Relaxed structures from a DFT study of an adlayer of TaCp on Si-terminated TaSi2(10-12)

They can include metastable forms and reference structures, such as a clean host or a free molecule. Learned potentials proposed many of the starting structures, and made any amorphous part.

A slab (C15H15Si80Ta39), relaxed in rev-vdW-DF2 with the first 60 atoms held:
149
Lattice="14.3049 0 0 -1.4219 14.2341 0 0 0 27.5" pbc="T T F"
Si 10.787 1.638 6
Si 6.519 2.264 6.038
Si -0.297 5.197 6
Si 9.74 5.822 6.038
Si 2.923 8.755 6
Si 12.961 9.381 6.038
Si 6.144 12.314 6
Si 1.877 12.939 6.038
Si 13.721 0.529 6.488
Si 2.636 4.087 6.488
Si 5.857 7.646 6.488
Si 9.078 11.204 6.488
Ta 8.317 0.564 6.88
Si 4.068 1.101 6.86
Ta 11.538 4.123 6.88
Si 7.289 4.66 6.86
Ta 0.454 7.681 6.88
Si 10.509 8.218 6.86
Ta 3.675 11.24 6.88
Si -0.575 11.777 6.86
Ta 0.257 3.004 7.31
Ta 3.478 6.563 7.31
Ta 6.698 10.121 7.31
Ta 9.919 13.68 7.31
Ta 1.67 0.107 7.74
Ta 4.891 3.665 7.74
Ta 8.112 7.224 7.74
Ta 11.332 10.782 7.74
Si 9.069 3.049 7.759
Si 12.289 6.607 7.759
Si 1.205 10.166 7.759
Si 4.426 13.724 7.759
Si 12.182 1.921 8.132
Si 1.098 5.48 8.132
Si 4.319 9.038 8.132
Si 7.539 12.597 8.132
Si 6.761 2.045 8.581
Si 2.493 2.671 8.62
Si 9.981 5.604 8.581
Si 5.714 6.229 8.62
Si 13.202 9.162 8.581
Si 8.935 9.788 8.62
Si 2.118 12.721 8.581
Si 12.156 13.346 8.62
Si 9.695 0.936 9.069
Si 12.915 4.494 9.069
Si 1.831 8.053 9.069
Si 5.052 11.611 9.069
Si 0.042 1.508 9.442
Si 3.263 5.067 9.442
Si 6.483 8.625 9.442
Si 9.704 12.184 9.442
Ta 4.291 0.971 9.461
Ta 7.512 4.53 9.461
Ta 10.733 8.088 9.461
Ta -0.351 11.647 9.461
Ta 10.536 3.411 9.891
Ta -0.548 6.97 9.891
Ta 2.672 10.528 9.891
Ta 5.893 14.087 9.891
Ta 11.941 0.485 10.278
Si 5.054 3.442 10.302
Si 8.276 6.997 10.314
Ta 4.095 7.613 10.299
Si 11.493 10.555 10.315
Ta 7.304 11.198 10.324
Si 0.389 14.123 10.323
Ta 0.862 4.088 10.364
Si 8.146 2.317 10.701
Si 11.413 5.882 10.74
Si 0.297 9.436 10.707
Si 3.545 12.999 10.713
Si 8.124 13.726 11.142
Si 2.705 2.453 11.198
Si 12.786 3.131 11.22
Si 5.96 6.013 11.22
Si 1.689 6.631 11.171
Si 4.926 10.197 11.155
Si 9.139 9.569 11.271
Si 12.381 13.141 11.288
Si 8.885 4.907 11.731
Si 12.08 8.468 11.728
Si 1 12.052 11.727
Si 5.589 1.369 11.774
Ta 0.236 1.392 11.965
Si 10.336 1.877 11.974
Ta 3.554 5.004 11.987
Ta 6.737 8.515 12.016
Si 2.49 9.007 11.983
Ta 9.957 12.081 12.028
Si 5.711 12.609 12.211
Si 13.625 5.452 12.266
Ta 3.31 0.225 12.419
Ta 6.512 3.793 12.407
Ta 9.753 7.337 12.408
Ta 12.974 10.918 12.424
Ta 7.878 0.92 12.845
Ta 3.251 11.539 12.836
Si 12.142 0.294 12.926
Ta 11.136 4.393 12.87
Ta 0.048 8.032 12.857
Si 4.372 7.429 12.968
Si 7.551 11.063 12.956
Si 1.31 3.927 13.071
Si 7.336 6.24 13.245
Si 3.937 2.731 13.276
Si 10.594 9.78 13.252
Si -0.473 13.428 13.364
Si 1.947 6.434 13.589
Si 12.089 6.835 13.639
Si 5.041 9.791 13.559
Si 8.339 13.559 13.556
Si 12.926 2.523 13.685
Si 8.7 3.302 13.667
Si 0.861 10.402 13.691
Si 4.218 13.932 13.654
Ta 1.616 1.63 14.36
Ta 10.532 1.762 14.555
Ta 2.768 8.932 14.564
H 4.148 2.299 16.162
C 2.637 0.658 16.331
C 3.109 1.998 16.273
H 4.128 6.74 16.334
H 1.823 13.995 16.256
C 1.997 2.88 16.411
H 2.034 3.966 16.413
H 8.969 13.456 16.389
C 10.449 0.305 16.468
C 1.217 0.705 16.515
H 12.656 0.661 16.536
H 8.29 0.935 16.537
C 3.573 7.667 16.467
C 4.135 8.976 16.537
H 5.195 9.214 16.506
C 11.649 1.067 16.566
C 9.342 1.205 16.578
C 0.828 2.078 16.57
H 1.442 6.972 16.624
C 2.16 7.787 16.627
H -0.855 14.075 16.63
C 11.284 2.437 16.746
H -0.177 2.458 16.722
C 3.064 9.906 16.715
C 9.864 2.517 16.76
H 11.961 3.281 16.848
C 1.842 9.163 16.772
H 3.164 10.983 16.815
H 9.281 3.426 16.878
H 0.847 9.576 16.916

A slab (C15H15Si80Ta39), relaxed in rev-vdW-DF2 with the first 60 atoms held:
149
Lattice="14.3049 0 0 -1.4219 14.2341 0 0 0 27.5" pbc="T T F"
Si 10.787 1.638 6
Si 6.519 2.264 6.038
Si -0.297 5.197 6
Si 9.74 5.822 6.038
Si 2.923 8.755 6
Si 12.961 9.381 6.038
Si 6.144 12.314 6
Si 1.877 12.939 6.038
Si 13.721 0.529 6.488
Si 2.636 4.087 6.488
Si 5.857 7.646 6.488
Si 9.078 11.204 6.488
Ta 8.317 0.564 6.88
Si 4.068 1.101 6.86
Ta 11.538 4.123 6.88
Si 7.289 4.66 6.86
Ta 0.454 7.681 6.88
Si 10.509 8.218 6.86
Ta 3.675 11.24 6.88
Si -0.575 11.777 6.86
Ta 0.257 3.004 7.31
Ta 3.478 6.563 7.31
Ta 6.698 10.121 7.31
Ta 9.919 13.68 7.31
Ta 1.67 0.107 7.74
Ta 4.891 3.665 7.74
Ta 8.112 7.224 7.74
Ta 11.332 10.782 7.74
Si 9.069 3.049 7.759
Si 12.289 6.607 7.759
Si 1.205 10.166 7.759
Si 4.426 13.724 7.759
Si 12.182 1.921 8.132
Si 1.098 5.48 8.132
Si 4.319 9.038 8.132
Si 7.539 12.597 8.132
Si 6.761 2.045 8.581
Si 2.493 2.671 8.62
Si 9.981 5.604 8.581
Si 5.714 6.229 8.62
Si 13.202 9.162 8.581
Si 8.935 9.788 8.62
Si 2.118 12.721 8.581
Si 12.156 13.346 8.62
Si 9.695 0.936 9.069
Si 12.915 4.494 9.069
Si 1.831 8.053 9.069
Si 5.052 11.611 9.069
Si 0.042 1.508 9.442
Si 3.263 5.067 9.442
Si 6.483 8.625 9.442
Si 9.704 12.184 9.442
Ta 4.291 0.971 9.461
Ta 7.512 4.53 9.461
Ta 10.733 8.088 9.461
Ta -0.351 11.647 9.461
Ta 10.536 3.411 9.891
Ta -0.548 6.97 9.891
Ta 2.672 10.528 9.891
Ta 5.893 14.087 9.891
Ta 11.959 0.496 10.298
Si 5.052 3.438 10.316
Ta 0.862 4.081 10.323
Si 8.252 7.006 10.323
Ta 4.078 7.602 10.278
Si 11.496 10.559 10.301
Si 0.412 14.114 10.314
Ta 7.304 11.205 10.364
Si 8.161 2.319 10.707
Si 11.408 5.882 10.713
Si 0.283 9.434 10.702
Si 3.549 13 10.739
Si 1.682 6.608 11.142
Si 12.79 3.08 11.154
Si 9.147 9.57 11.198
Si 4.923 10.247 11.218
Si 12.401 13.13 11.22
Si 8.13 13.748 11.171
Si 2.698 2.452 11.271
Si 5.94 6.024 11.289
Si 5.638 1.351 11.728
Si 8.863 4.935 11.728
Si 1.021 12.024 11.731
Si 12.031 8.486 11.774
Ta 0.296 1.397 12.016
Si 10.354 1.889 11.982
Ta 3.515 4.963 12.029
Ta 6.678 8.509 11.964
Si 2.472 8.993 11.973
Ta 9.995 12.121 11.987
Si 13.574 5.493 12.211
Si 5.761 12.569 12.265
Ta 3.311 0.22 12.407
Ta 6.533 3.8 12.424
Ta 9.752 7.342 12.419
Ta 12.954 10.909 12.407
Ta 11.114 4.422 12.836
Ta 0.014 8.037 12.846
Ta 7.911 0.915 12.857
Si 4.28 7.412 12.925
Ta 3.272 11.51 12.869
Si 12.237 0.311 12.968
Si 1.108 3.946 12.956
Si 7.75 11.043 13.07
Si -0.528 13.357 13.245
Si 4.153 2.663 13.252
Si 10.38 9.848 13.275
Si 7.389 6.311 13.365
Si 12.906 2.676 13.558
Si 1.9 6.444 13.557
Si 8.388 13.551 13.588
Si 4.225 13.953 13.64
Si 8.727 3.284 13.693
Si 12.081 6.814 13.654
Si 5.065 9.645 13.681
Si 0.836 10.418 13.668
Ta 8.061 8.748 14.359
Ta 10.635 1.811 14.563
Ta 2.674 8.883 14.553
H 10.605 9.396 16.153
H 9.674 6.871 16.263
C 9.076 7.774 16.334
C 9.562 9.109 16.27
H 10.628 13.875 16.32
H 2.554 6.346 16.391
C 8.461 10.004 16.403
H 8.511 11.09 16.399
C 11.474 0.553 16.458
C 12.007 1.873 16.535
H 13.061 2.135 16.503
C 2.61 7.43 16.469
H 4.816 7.793 16.514
C 7.657 7.838 16.519
C 10.06 0.642 16.619
H 6.998 6.983 16.642
H 0.451 8.053 16.557
C 3.809 8.195 16.554
C 1.501 8.326 16.588
C 7.283 9.217 16.568
H 7.94 14.044 16.617
C 10.918 2.78 16.718
C 3.441 9.564 16.736
H 6.283 9.609 16.724
C 9.711 2.011 16.772
H 10.995 3.858 16.823
C 2.021 9.64 16.763
H 4.116 10.411 16.832
H 8.708 2.4 16.92
H 1.436 10.548 16.885

A slab (C15H15Si80Ta39), relaxed in rev-vdW-DF2 with the first 60 atoms held:
149
Lattice="14.3049 0 0 -1.4219 14.2341 0 0 0 27.5" pbc="T T F"
Si 10.787 1.638 6
Si 6.519 2.264 6.038
Si -0.297 5.197 6
Si 9.74 5.822 6.038
Si 2.923 8.755 6
Si 12.961 9.381 6.038
Si 6.144 12.314 6
Si 1.877 12.939 6.038
Si 13.721 0.529 6.488
Si 2.636 4.087 6.488
Si 5.857 7.646 6.488
Si 9.078 11.204 6.488
Ta 8.317 0.564 6.88
Si 4.068 1.101 6.86
Ta 11.538 4.123 6.88
Si 7.289 4.66 6.86
Ta 0.454 7.681 6.88
Si 10.509 8.218 6.86
Ta 3.675 11.24 6.88
Si -0.575 11.777 6.86
Ta 0.257 3.004 7.31
Ta 3.478 6.563 7.31
Ta 6.698 10.121 7.31
Ta 9.919 13.68 7.31
Ta 1.67 0.107 7.74
Ta 4.891 3.665 7.74
Ta 8.112 7.224 7.74
Ta 11.332 10.782 7.74
Si 9.069 3.049 7.759
Si 12.289 6.607 7.759
Si 1.205 10.166 7.759
Si 4.426 13.724 7.759
Si 12.182 1.921 8.132
Si 1.098 5.48 8.132
Si 4.319 9.038 8.132
Si 7.539 12.597 8.132
Si 6.761 2.045 8.581
Si 2.493 2.671 8.62
Si 9.981 5.604 8.581
Si 5.714 6.229 8.62
Si 13.202 9.162 8.581
Si 8.935 9.788 8.62
Si 2.118 12.721 8.581
Si 12.156 13.346 8.62
Si 9.695 0.936 9.069
Si 12.915 4.494 9.069
Si 1.831 8.053 9.069
Si 5.052 11.611 9.069
Si 0.042 1.508 9.442
Si 3.263 5.067 9.442
Si 6.483 8.625 9.442
Si 9.704 12.184 9.442
Ta 4.291 0.971 9.461
Ta 7.512 4.53 9.461
Ta 10.733 8.088 9.461
Ta -0.351 11.647 9.461
Ta 10.536 3.411 9.891
Ta -0.548 6.97 9.891
Ta 2.672 10.528 9.891
Ta 5.893 14.087 9.891
Ta 11.941 0.485 10.278
Si 5.055 3.442 10.301
Si 8.276 6.997 10.314
Ta 4.095 7.613 10.298
Si 11.493 10.555 10.315
Ta 7.304 11.198 10.323
Si 0.389 14.124 10.323
Ta 0.862 4.088 10.364
Si 8.146 2.317 10.702
Si 11.413 5.883 10.74
Si 0.297 9.436 10.707
Si 3.545 12.998 10.714
Si 8.124 13.725 11.142
Si 2.705 2.453 11.198
Si 12.787 3.131 11.219
Si 5.96 6.013 11.219
Si 1.688 6.631 11.172
Si 4.927 10.198 11.156
Si 9.139 9.569 11.271
Si 12.382 13.142 11.288
Si 8.885 4.907 11.731
Si 12.081 8.468 11.728
Si 1 12.053 11.727
Si 5.589 1.369 11.774
Ta 0.237 1.393 11.965
Si 10.336 1.877 11.973
Ta 3.554 5.004 11.986
Ta 6.737 8.514 12.015
Si 2.49 9.007 11.982
Ta 9.957 12.081 12.028
Si 5.712 12.609 12.212
Si 13.624 5.452 12.265
Ta 3.31 0.225 12.419
Ta 6.512 3.792 12.407
Ta 9.753 7.337 12.407
Ta 12.973 10.918 12.423
Ta 7.878 0.92 12.847
Ta 3.251 11.537 12.837
Si 12.144 0.295 12.924
Ta 11.136 4.393 12.869
Ta 0.048 8.032 12.859
Si 4.371 7.428 12.966
Si 7.553 11.062 12.956
Si 1.308 3.929 13.069
Si 7.337 6.24 13.244
Si 3.94 2.731 13.274
Si 10.594 9.78 13.251
Si -0.473 13.429 13.366
Si 1.952 6.438 13.592
Si 12.088 6.835 13.64
Si 5.038 9.784 13.561
Si 8.343 13.562 13.557
Si 12.928 2.527 13.681
Si 8.699 3.302 13.669
Si 0.858 10.405 13.689
Si 4.217 13.932 13.654
Ta 1.62 1.635 14.359
Ta 10.538 1.766 14.553
Ta 2.761 8.935 14.563
H 4.169 2.26 16.152
C 2.619 0.66 16.342
C 3.123 1.987 16.269
H 1.783 13.982 16.277
C 2.033 2.898 16.395
H 2.096 3.983 16.383
H 3.676 6.554 16.357
H 9.057 13.459 16.384
C 10.506 0.309 16.465
C 1.201 0.744 16.524
H 12.702 0.73 16.515
C 3.318 7.575 16.473
C 4.135 8.744 16.511
H 5.221 8.762 16.455
H 8.332 0.877 16.553
C 11.685 1.105 16.553
C 9.376 1.177 16.588
C 0.845 2.128 16.564
H -0.15 2.535 16.715
C 11.282 2.465 16.737
H 1.092 7.328 16.663
C 1.961 7.981 16.656
C 3.276 9.873 16.699
H -0.891 14.132 16.651
C 9.861 2.503 16.764
H 11.936 3.327 16.835
C 1.935 9.392 16.794
H 3.591 10.91 16.773
H 9.252 3.395 16.887
H 1.046 10 16.94

A slab (C15H15Si80Ta39), relaxed in rev-vdW-DF2 with the first 60 atoms held:
149
Lattice="14.3049 0 0 -1.4219 14.2341 0 0 0 27.5" pbc="T T F"
Si 10.787 1.638 6
Si 6.519 2.264 6.038
Si -0.297 5.197 6
Si 9.74 5.822 6.038
Si 2.923 8.755 6
Si 12.961 9.381 6.038
Si 6.144 12.314 6
Si 1.877 12.939 6.038
Si 13.721 0.529 6.488
Si 2.636 4.087 6.488
Si 5.857 7.646 6.488
Si 9.078 11.204 6.488
Ta 8.317 0.564 6.88
Si 4.068 1.101 6.86
Ta 11.538 4.123 6.88
Si 7.289 4.66 6.86
Ta 0.454 7.681 6.88
Si 10.509 8.218 6.86
Ta 3.675 11.24 6.88
Si -0.575 11.777 6.86
Ta 0.257 3.004 7.31
Ta 3.478 6.563 7.31
Ta 6.698 10.121 7.31
Ta 9.919 13.68 7.31
Ta 1.67 0.107 7.74
Ta 4.891 3.665 7.74
Ta 8.112 7.224 7.74
Ta 11.332 10.782 7.74
Si 9.069 3.049 7.759
Si 12.289 6.607 7.759
Si 1.205 10.166 7.759
Si 4.426 13.724 7.759
Si 12.182 1.921 8.132
Si 1.098 5.48 8.132
Si 4.319 9.038 8.132
Si 7.539 12.597 8.132
Si 6.761 2.045 8.581
Si 2.493 2.671 8.62
Si 9.981 5.604 8.581
Si 5.714 6.229 8.62
Si 13.202 9.162 8.581
Si 8.935 9.788 8.62
Si 2.118 12.721 8.581
Si 12.156 13.346 8.62
Si 9.695 0.936 9.069
Si 12.915 4.494 9.069
Si 1.831 8.053 9.069
Si 5.052 11.611 9.069
Si 0.042 1.508 9.442
Si 3.263 5.067 9.442
Si 6.483 8.625 9.442
Si 9.704 12.184 9.442
Ta 4.291 0.971 9.461
Ta 7.512 4.53 9.461
Ta 10.733 8.088 9.461
Ta -0.351 11.647 9.461
Ta 10.536 3.411 9.891
Ta -0.548 6.97 9.891
Ta 2.672 10.528 9.891
Ta 5.893 14.087 9.891
Ta 11.941 0.485 10.278
Si 5.055 3.442 10.302
Si 8.276 6.997 10.314
Ta 4.096 7.613 10.299
Si 11.493 10.556 10.316
Ta 7.303 11.198 10.323
Si 0.389 14.123 10.323
Ta 0.862 4.088 10.364
Si 8.146 2.317 10.702
Si 11.413 5.883 10.739
Si 0.297 9.436 10.707
Si 3.545 12.999 10.712
Si 8.124 13.725 11.142
Si 2.705 2.453 11.198
Si 12.787 3.13 11.218
Si 5.96 6.013 11.22
Si 1.689 6.631 11.17
Si 4.927 10.197 11.153
Si 9.14 9.57 11.271
Si 12.381 13.14 11.288
Si 8.885 4.907 11.731
Si 12.079 8.469 11.728
Si 0.999 12.052 11.729
Si 5.589 1.369 11.774
Ta 0.237 1.392 11.965
Si 10.336 1.876 11.974
Ta 3.554 5.004 11.987
Ta 6.738 8.515 12.016
Si 2.491 9.006 11.983
Ta 9.957 12.08 12.029
Si 5.711 12.61 12.211
Si 13.623 5.452 12.264
Ta 3.31 0.224 12.419
Ta 6.512 3.793 12.407
Ta 9.753 7.337 12.407
Ta 12.975 10.918 12.425
Ta 7.877 0.919 12.846
Ta 3.251 11.54 12.834
Si 12.144 0.295 12.925
Ta 11.136 4.393 12.868
Ta 0.046 8.032 12.856
Si 4.376 7.427 12.97
Si 7.549 11.064 12.956
Si 1.309 3.926 13.072
Si 7.335 6.24 13.245
Si 3.938 2.731 13.275
Si 10.595 9.78 13.252
Si -0.475 13.427 13.364
Si 1.943 6.433 13.586
Si 12.088 6.836 13.639
Si 5.041 9.795 13.556
Si 8.341 13.561 13.556
Si 12.929 2.528 13.681
Si 8.7 3.301 13.668
Si 0.866 10.397 13.694
Si 4.218 13.931 13.654
Ta 1.62 1.627 14.36
Ta 10.538 1.764 14.553
Ta 2.77 8.915 14.564
H 4.156 2.299 16.155
H 1.84 13.994 16.247
C 2.65 0.653 16.326
C 3.118 1.995 16.27
H 4.543 7.012 16.313
C 2.005 2.873 16.413
H 2.04 3.959 16.417
H 8.955 13.463 16.392
C 10.455 0.311 16.469
H 12.668 0.632 16.506
C 1.231 0.696 16.514
C 3.802 7.796 16.455
H 8.308 0.975 16.564
C 11.669 1.053 16.55
C 9.364 1.228 16.591
C 0.838 2.068 16.573
H 1.869 6.66 16.554
C 2.393 7.612 16.573
C 4.071 9.19 16.579
H 5.054 9.652 16.574
H -0.838 14.065 16.631
H -0.167 2.444 16.734
C 11.328 2.429 16.734
C 1.784 8.888 16.742
C 2.828 9.869 16.748
C 9.91 2.532 16.765
H 12.019 3.262 16.829
H 9.343 3.451 16.889
H 0.723 9.078 16.873
H 2.698 10.94 16.879

A slab (C20H20Si80Ta40), relaxed in rev-vdW-DF2 with the first 60 atoms held:
160
Lattice="14.3049 0 0 -1.4219 14.2341 0 0 0 27.5" pbc="T T F"
Si 10.787 1.638 6
Si 6.519 2.264 6.038
Si -0.297 5.197 6
Si 9.74 5.822 6.038
Si 2.923 8.755 6
Si 12.961 9.381 6.038
Si 6.144 12.314 6
Si 1.877 12.939 6.038
Si 13.721 0.529 6.488
Si 2.636 4.087 6.488
Si 5.857 7.646 6.488
Si 9.078 11.204 6.488
Ta 8.317 0.564 6.88
Si 4.068 1.101 6.86
Ta 11.538 4.123 6.88
Si 7.289 4.66 6.86
Ta 0.454 7.681 6.88
Si 10.509 8.218 6.86
Ta 3.675 11.24 6.88
Si -0.575 11.777 6.86
Ta 0.257 3.004 7.31
Ta 3.478 6.563 7.31
Ta 6.698 10.121 7.31
Ta 9.919 13.68 7.31
Ta 1.67 0.107 7.74
Ta 4.891 3.665 7.74
Ta 8.112 7.224 7.74
Ta 11.332 10.782 7.74
Si 9.069 3.049 7.759
Si 12.289 6.607 7.759
Si 1.205 10.166 7.759
Si 4.426 13.724 7.759
Si 12.182 1.921 8.132
Si 1.098 5.48 8.132
Si 4.319 9.038 8.132
Si 7.539 12.597 8.132
Si 6.761 2.045 8.581
Si 2.493 2.671 8.62
Si 9.981 5.604 8.581
Si 5.714 6.229 8.62
Si 13.202 9.162 8.581
Si 8.935 9.788 8.62
Si 2.118 12.721 8.581
Si 12.156 13.346 8.62
Si 9.695 0.936 9.069
Si 12.915 4.494 9.069
Si 1.831 8.053 9.069
Si 5.052 11.611 9.069
Si 0.042 1.508 9.442
Si 3.263 5.067 9.442
Si 6.483 8.625 9.442
Si 9.704 12.184 9.442
Ta 4.291 0.971 9.461
Ta 7.512 4.53 9.461
Ta 10.733 8.088 9.461
Ta -0.351 11.647 9.461
Ta 10.536 3.411 9.891
Ta -0.548 6.97 9.891
Ta 2.672 10.528 9.891
Ta 5.893 14.087 9.891
Ta 11.934 0.488 10.288
Si 5.054 3.438 10.298
Si 8.268 7.006 10.314
Ta 4.093 7.613 10.304
Si 11.487 10.56 10.317
Ta 7.305 11.169 10.311
Si 0.399 14.121 10.325
Ta 0.866 4.083 10.366
Si 8.148 2.326 10.71
Si 11.406 5.889 10.738
Si 0.294 9.441 10.709
Si 3.531 12.992 10.721
Si 1.692 6.628 11.142
Si 2.72 2.449 11.189
Si 12.79 3.119 11.198
Si 5.962 6.025 11.222
Si 9.153 9.564 11.238
Si 4.917 10.177 11.215
Si 8.128 13.728 11.206
Si 12.391 13.145 11.277
Si 8.876 4.915 11.721
Si 12.065 8.478 11.738
Si 0.994 12.044 11.733
Si 5.604 1.363 11.764
Ta 0.258 1.391 11.964
Si 10.312 1.872 11.981
Ta 3.561 4.998 11.971
Ta 6.744 8.527 12.029
Si 2.48 9 11.988
Ta 9.976 12.099 12.026
Si 5.691 12.544 11.998
Si 13.619 5.45 12.247
Ta 3.316 0.227 12.449
Ta 6.493 3.798 12.407
Ta 9.743 7.342 12.407
Ta 12.96 10.922 12.426
Ta 7.874 0.871 12.831
Ta 0.044 8.022 12.838
Si 12.133 0.324 12.942
Ta 11.134 4.386 12.854
Ta 3.252 11.524 12.859
Si 4.353 7.466 12.984
Si 7.643 11.053 12.972
Si 1.325 3.9 13.082
Si 7.317 6.257 13.248
Si 3.949 2.741 13.277
Si 10.515 9.816 13.257
Si -0.492 13.421 13.362
Si 1.894 6.357 13.519
Si 12.985 2.54 13.641
Si 8.647 3.29 13.637
Si 12.08 6.838 13.635
Si 5.031 9.881 13.706
Si 0.862 10.4 13.699
Si 8.328 13.595 13.723
Si 4.136 13.89 13.695
Ta 1.658 1.603 14.372
Ta 10.603 1.985 14.564
Ta 2.626 8.77 14.569
Ta 6.042 12.373 14.566
H 4.301 1.203 16.086
H 2.933 6.063 16.147
H 8.082 10.581 16.112
C 3.241 1.369 16.26
H 3.095 3.611 16.311
H 11.462 4.409 16.326
C 2.729 7.114 16.34
H 0.483 7.228 16.274
C 7.252 11.25 16.326
H 1.003 13.527 16.343
C 2.258 0.365 16.401
C 2.6 2.645 16.361
C 1.437 7.721 16.44
H 5.509 9.864 16.373
C 5.883 10.877 16.442
C 11.096 3.394 16.459
C 0.993 1.004 16.583
C 11.895 2.215 16.572
H 12.976 2.178 16.566
C 1.213 2.421 16.576
C 9.734 3.004 16.605
H 8.875 3.67 16.591
C 3.71 8.109 16.613
C 7.344 12.648 16.577
H 8.266 13.213 16.608
H 0.048 0.49 16.738
H 0.47 3.201 16.717
H 4.781 7.932 16.663
C 5.121 12.049 16.737
C 11.028 1.102 16.764
C 9.69 1.598 16.783
C 1.621 9.085 16.77
C 6.031 13.143 16.827
H 11.353 0.075 16.912
H 8.787 1.018 16.912
C 3.02 9.332 16.876
H 0.83 9.817 16.913
H 4.047 12.122 16.878
H 5.743 14.167 17.05
H 3.466 10.272 17.17

A slab (C20H20Si80Ta40), relaxed in rev-vdW-DF2 with the first 60 atoms held:
160
Lattice="14.3049 0 0 -1.4219 14.2341 0 0 0 27.5" pbc="T T F"
Si 10.787 1.638 6
Si 6.519 2.264 6.038
Si -0.297 5.197 6
Si 9.74 5.822 6.038
Si 2.923 8.755 6
Si 12.961 9.381 6.038
Si 6.144 12.314 6
Si 1.877 12.939 6.038
Si 13.721 0.529 6.488
Si 2.636 4.087 6.488
Si 5.857 7.646 6.488
Si 9.078 11.204 6.488
Ta 8.317 0.564 6.88
Si 4.068 1.101 6.86
Ta 11.538 4.123 6.88
Si 7.289 4.66 6.86
Ta 0.454 7.681 6.88
Si 10.509 8.218 6.86
Ta 3.675 11.24 6.88
Si -0.575 11.777 6.86
Ta 0.257 3.004 7.31
Ta 3.478 6.563 7.31
Ta 6.698 10.121 7.31
Ta 9.919 13.68 7.31
Ta 1.67 0.107 7.74
Ta 4.891 3.665 7.74
Ta 8.112 7.224 7.74
Ta 11.332 10.782 7.74
Si 9.069 3.049 7.759
Si 12.289 6.607 7.759
Si 1.205 10.166 7.759
Si 4.426 13.724 7.759
Si 12.182 1.921 8.132
Si 1.098 5.48 8.132
Si 4.319 9.038 8.132
Si 7.539 12.597 8.132
Si 6.761 2.045 8.581
Si 2.493 2.671 8.62
Si 9.981 5.604 8.581
Si 5.714 6.229 8.62
Si 13.202 9.162 8.581
Si 8.935 9.788 8.62
Si 2.118 12.721 8.581
Si 12.156 13.346 8.62
Si 9.695 0.936 9.069
Si 12.915 4.494 9.069
Si 1.831 8.053 9.069
Si 5.052 11.611 9.069
Si 0.042 1.508 9.442
Si 3.263 5.067 9.442
Si 6.483 8.625 9.442
Si 9.704 12.184 9.442
Ta 4.291 0.971 9.461
Ta 7.512 4.53 9.461
Ta 10.733 8.088 9.461
Ta -0.351 11.647 9.461
Ta 10.536 3.411 9.891
Ta -0.548 6.97 9.891
Ta 2.672 10.528 9.891
Ta 5.893 14.087 9.891
Ta 11.936 0.5 10.336
Si 5.049 3.43 10.303
Ta 0.865 4.045 10.314
Si 8.271 7.002 10.305
Ta 4.085 7.64 10.319
Si 11.467 10.553 10.299
Ta 7.302 11.17 10.298
Si 0.42 14.132 10.337
Si 8.149 2.33 10.708
Si 11.387 5.878 10.722
Si 0.322 9.425 10.721
Si 3.527 12.99 10.711
Si 1.709 6.611 11.116
Si 4.91 10.172 11.136
Si 12.429 13.141 11.068
Si 2.731 2.462 11.227
Si 12.797 3.042 11.229
Si 9.155 9.582 11.237
Si 8.142 13.721 11.236
Si 5.931 6.03 11.256
Si 0.988 12.051 11.649
Si 5.652 1.363 11.727
Si 8.864 4.919 11.705
Si 12.089 8.462 11.715
Ta 0.335 1.375 12.046
Si 10.273 1.905 11.982
Ta 3.543 4.953 11.997
Si 13.55 5.405 11.994
Ta 6.748 8.526 12.02
Si 5.71 12.545 12.001
Ta 10.027 12.089 12.063
Si 2.487 9.065 12.209
Ta 3.354 0.248 12.415
Ta 6.517 3.806 12.401
Ta 9.739 7.353 12.404
Ta 12.936 10.879 12.378
Ta 7.906 0.873 12.839
Ta 11.106 4.401 12.84
Ta 0.035 7.94 12.819
Ta 3.237 11.599 12.858
Si 12.155 0.47 13.036
Si 1.198 3.817 13.014
Si 4.307 7.519 12.954
Si 7.646 11.021 12.977
Si 7.373 6.239 13.248
Si 4.127 2.687 13.252
Si 10.532 9.778 13.261
Si 12.532 13.238 13.415
Si 1.879 6.229 13.486
Si 5.105 9.97 13.515
Si 12.996 2.899 13.746
Si 8.674 3.3 13.673
Si 11.924 6.794 13.673
Si 0.858 10.253 13.71
Si 4.187 13.944 13.709
Si 8.295 13.521 13.759
Ta 0.57 12.743 14.217
Ta 10.563 1.868 14.566
Ta -0.364 5.476 14.576
Ta 5.969 12.27 14.588
H 2.206 1.224 15.703
C 2.122 0.174 15.962
H 7.896 10.208 15.973
H 5.28 9.549 16.141
H 2.838 13.77 16.116
H 12.787 14.082 16.128
H 1.998 6.812 16.24
C 7.083 10.88 16.239
C 1.784 13.514 16.186
C -0.511 13.675 16.159
C 5.699 10.542 16.293
H 1.777 4.125 16.434
C 1.077 6.256 16.402
C 0.961 4.841 16.517
H -0.454 7.884 16.534
C 1.253 12.235 16.503
C -0.166 12.327 16.479
H 8.701 0.545 16.633
C 10.95 0.644 16.593
H 12.907 1.716 16.587
C 11.822 1.769 16.595
C 11.016 2.95 16.648
H 11.363 3.975 16.639
C -0.214 6.826 16.572
H 9.852 13.841 16.568
C 9.607 1.133 16.657
C 9.652 2.547 16.702
H 1.817 11.331 16.708
H -0.864 11.515 16.664
C 4.971 11.699 16.699
C 7.216 12.236 16.652
H 8.793 3.21 16.757
C -0.401 4.536 16.794
C 13.169 5.761 16.82
H 8.156 12.751 16.788
H 3.901 11.759 16.858
C 5.913 12.746 16.934
H 13.522 3.551 17.019
H 12.114 5.889 17.05
H 5.663 13.738 17.301
